Relaxed crystal structures

BaSn(BO3)2 (R-3), relaxed in r2SCAN+rVV10:
{"group": "R-3", "cell": {"a": 5.033, "c": 17.447}, "sites": [["Ba", "3a", 0, 0, 0], ["Sn", "3b", 0, 0, 0.5], ["B", "6c", 0, 0, 0.2321], ["O", "18f", 0.2329, -0.0674, 0.236]]}

Ba2ThSnO6 (C2/m), relaxed in r2SCAN+rVV10:
{"group": "I2/m", "cell": {"a": 6.138, "b": 6.087, "c": 8.597, "beta": 90.32}, "sites": [["Ba", "4i", 0.5041, 0, 0.2484], ["Th", "2a", 0, 0, 0], ["Sn", "2c", 0, 0, 0.5], ["O", "4i", 0.06, 0, 0.2627], ["O", "8j", 0.2636, 0.2606, -0.032]]}

BaSn(BO3)2 (Pa-3), relaxed in r2SCAN+rVV10:
{"group": "Pa-3", "cell": {"a": 7.761}, "sites": [["Sn", "4a", 0, 0, 0], ["Ba", "4b", 0.5, 0.5, 0.5], ["B", "8c", 0.2935, 0.2935, 0.2935], ["O", "24d", 0.3139, 0.42, 0.1711]]}

RaSn(BO3)2 (R-3), relaxed in r2SCAN+rVV10:
{"group": "R-3", "cell": {"a": 5.083, "c": 17.685}, "sites": [["Ra", "3a", 0, 0, 0], ["Sn", "3b", 0, 0, 0.5], ["B", "6c", 0, 0, 0.2309], ["O", "18f", 0.2203, -0.0811, 0.2352]]}

CsScSn2O6 (P-31m), relaxed in r2SCAN+rVV10:
{"group": "P-31m", "cell": {"a": 5.473, "c": 7.192}, "sites": [["Cs", "1b", 0, 0, 0.5], ["Sc", "1a", 0, 0, 0], ["Sn", "2c", "1/3", "2/3", 0], ["O", "6k", 0.339, 0, 0.1443]]}

CsScSn2O6 (Immm), relaxed in r2SCAN+rVV10:
{"group": "Immm", "cell": {"a": 4.014, "b": 17.346, "c": 9.435}, "sites": [["Cs", "4j", 0.5, 0, 0.2895], ["Sc", "4g", 0, 0.1794, 0], ["Sn", "8l", 0, 0.189, 0.3351], ["O", "4h", 0, 0.1157, 0.5], ["O", "8l", 0, 0.1163, 0.1738], ["O", "4h", 0, 0.2751, 0.5], ["O", "8l", 0, 0.278, 0.1713]]}

RbScSn2O6 (C2/m), relaxed in r2SCAN:
{"group": "C2/m", "cell": {"a": 14.434, "b": 3.2, "c": 14.463, "beta": 114.91}, "sites": [["Rb", "4i", 0.6251, 0.5, 0.2229], ["Sn", "4i", 0.3139, 0.5, 0.1041], ["Sc", "4i", 0.4119, 0, 0.315], ["Sn", "4i", 0.6479, 0.5, 0.4858], ["O", "4i", 0.5126, 0.5, 0.3648], ["O", "4i", 0.4151, 0, 0.159], ["O", "4i", 0.2941, 0.5, -0.0471], ["O", "4i", 0.3082, 0.5, 0.2421], ["O", "4i", 0.6221, 0, 0.5609], ["O", "4i", 0.6961, 0, 0.4178]]}

CsScSn2O6 (C2/m), relaxed in r2SCAN+rVV10:
{"group": "C2/m", "cell": {"a": 14.679, "b": 3.231, "c": 14.573, "beta": 116.73}, "sites": [["Cs", "4i", 0.6169, 0.5, 0.2142], ["Sn", "4i", 0.3117, 0.5, 0.1053], ["Sc", "4i", 0.4112, 0, 0.3175], ["Sn", "4i", 0.65, 0.5, 0.4886], ["O", "4i", 0.5108, 0.5, 0.3703], ["O", "4i", 0.4118, 0, 0.1624], ["O", "4i", 0.2955, 0.5, -0.0437], ["O", "4i", 0.3082, 0.5, 0.2423], ["O", "4i", 0.6282, 0, 0.5644], ["O", "4i", 0.6929, 0, 0.4185]]}

KScSn2O6 (C2/m), relaxed in r2SCAN:
{"group": "C2/m", "cell": {"a": 14.225, "b": 3.189, "c": 14.189, "beta": 112.84}, "sites": [["K", "4i", 0.6387, 0.5, 0.2307], ["Sn", "4i", 0.3164, 0.5, 0.1028], ["Sc", "4i", 0.4152, 0, 0.3127], ["Sn", "4i", 0.6466, 0.5, 0.4835], ["O", "4i", 0.5163, 0.5, 0.3594], ["O", "4i", 0.4173, 0, 0.1548], ["O", "4i", 0.2923, 0.5, -0.0514], ["O", "4i", 0.3105, 0.5, 0.2441], ["O", "4i", 0.6161, 0, 0.5578], ["O", "4i", 0.6998, 0, 0.4166]]}

CsScSn2O6 (P2/m), relaxed in r2SCAN+rVV10:
{"group": "P2/m", "cell": {"a": 10.326, "b": 3.233, "c": 10.092, "beta": 98.14}, "sites": [["Cs", "2n", 0.1573, 0.5, 0.3311], ["Sn", "1a", 0, 0, 0], ["Sc", "2n", 0.2661, 0.5, -0.011], ["Sn", "1h", 0.5, 0.5, 0.5], ["Sn", "2m", 0.5285, 0, 0.2286], ["O", "2n", 0.0647, 0.5, 0.8914], ["O", "2m", 0.1878, 0, 0.0957], ["O", "2m", 0.3335, 0, 0.8887], ["O", "2m", 0.408, 0, 0.3896], ["O", "2n", 0.6166, 0.5, 0.3535], ["O", "2n", 0.4258, 0.5, 0.1443]]}

RbLuSn2O6 (C2/m), relaxed in r2SCAN:
{"group": "C2/m", "cell": {"a": 14.725, "b": 3.255, "c": 14.452, "beta": 113.49}, "sites": [["Rb", "4i", 0.6316, 0.5, 0.2201], ["Sn", "4i", 0.3152, 0.5, 0.1012], ["Lu", "4i", 0.4168, 0, 0.3159], ["Sn", "4i", 0.6502, 0.5, 0.4822], ["O", "4i", 0.5228, 0.5, 0.3607], ["O", "4i", 0.4125, 0, 0.1505], ["O", "4i", 0.29, 0.5, -0.0504], ["O", "4i", 0.3102, 0.5, 0.24], ["O", "4i", 0.6179, 0, 0.5524], ["O", "4i", 0.702, 0, 0.4179]]}

RbLuSn2O6 (C2/m), relaxed in r2SCAN+rVV10:
{"group": "C2/m", "cell": {"a": 14.56, "b": 3.245, "c": 14.369, "beta": 113.05}, "sites": [["Rb", "4i", 0.6288, 0.5, 0.218], ["Sn", "4i", 0.3153, 0.5, 0.1011], ["Lu", "4i", 0.416, 0, 0.3154], ["Sn", "4i", 0.6495, 0.5, 0.4808], ["O", "4i", 0.5226, 0.5, 0.3584], ["O", "4i", 0.4135, 0, 0.1499], ["O", "4i", 0.2907, 0.5, -0.0507], ["O", "4i", 0.3088, 0.5, 0.2398], ["O", "4i", 0.6156, 0, 0.5506], ["O", "4i", 0.7028, 0, 0.4171]]}

RbScSn2O6 (C2/m), relaxed in r2SCAN+rVV10:
{"group": "C2/m", "cell": {"a": 14.304, "b": 3.192, "c": 14.327, "beta": 114.2}, "sites": [["Rb", "4i", 0.6246, 0.5, 0.2213], ["Sn", "4i", 0.3146, 0.5, 0.1038], ["Sc", "4i", 0.4124, 0, 0.3144], ["Sn", "4i", 0.6473, 0.5, 0.4845], ["O", "4i", 0.5134, 0.5, 0.3623], ["O", "4i", 0.4162, 0, 0.1573], ["O", "4i", 0.2941, 0.5, -0.0484], ["O", "4i", 0.3083, 0.5, 0.2427], ["O", "4i", 0.6191, 0, 0.559], ["O", "4i", 0.6974, 0, 0.4169]]}

RbGaSn2O6 (C2/m), relaxed in r2SCAN:
{"group": "C2/m", "cell": {"a": 14.169, "b": 3.146, "c": 14.378, "beta": 116.69}, "sites": [["Rb", "4i", 0.6192, 0.5, 0.2255], ["Sn", "4i", 0.31, 0.5, 0.1082], ["Ga", "4i", 0.407, 0, 0.3154], ["Sn", "4i", 0.6452, 0.5, 0.4888], ["O", "4i", 0.5017, 0.5, 0.3654], ["O", "4i", 0.4154, 0, 0.1712], ["O", "4i", 0.3009, 0.5, -0.0413], ["O", "4i", 0.303, 0.5, 0.2453], ["O", "4i", 0.6256, 0, 0.5685], ["O", "4i", 0.6897, 0, 0.4176]]}

KGaSn2O6 (C2/m), relaxed in r2SCAN:
{"group": "C2/m", "cell": {"a": 13.904, "b": 3.135, "c": 14.373, "beta": 116.27}, "sites": [["K", "4i", 0.6231, 0.5, 0.2361], ["Sn", "4i", 0.3085, 0.5, 0.1079], ["Ga", "4i", 0.4048, 0, 0.3132], ["Sn", "4i", 0.6437, 0.5, 0.488], ["O", "4i", 0.5008, 0.5, 0.3628], ["O", "4i", 0.4161, 0, 0.1723], ["O", "4i", 0.3027, 0.5, -0.0404], ["O", "4i", 0.298, 0.5, 0.244], ["O", "4i", 0.6237, 0, 0.5678], ["O", "4i", 0.6899, 0, 0.4169]]}

RbGaSn2O6 (C2/m), relaxed in r2SCAN+rVV10:
{"group": "C2/m", "cell": {"a": 14.046, "b": 3.138, "c": 14.22, "beta": 115.8}, "sites": [["Rb", "4i", 0.6202, 0.5, 0.2241], ["Sn", "4i", 0.3114, 0.5, 0.1079], ["Ga", "4i", 0.4087, 0, 0.3148], ["Sn", "4i", 0.6447, 0.5, 0.4878], ["O", "4i", 0.5034, 0.5, 0.3628], ["O", "4i", 0.417, 0, 0.1689], ["O", "4i", 0.3003, 0.5, -0.0435], ["O", "4i", 0.3046, 0.5, 0.2465], ["O", "4i", 0.6221, 0, 0.5666], ["O", "4i", 0.6913, 0, 0.4168]]}
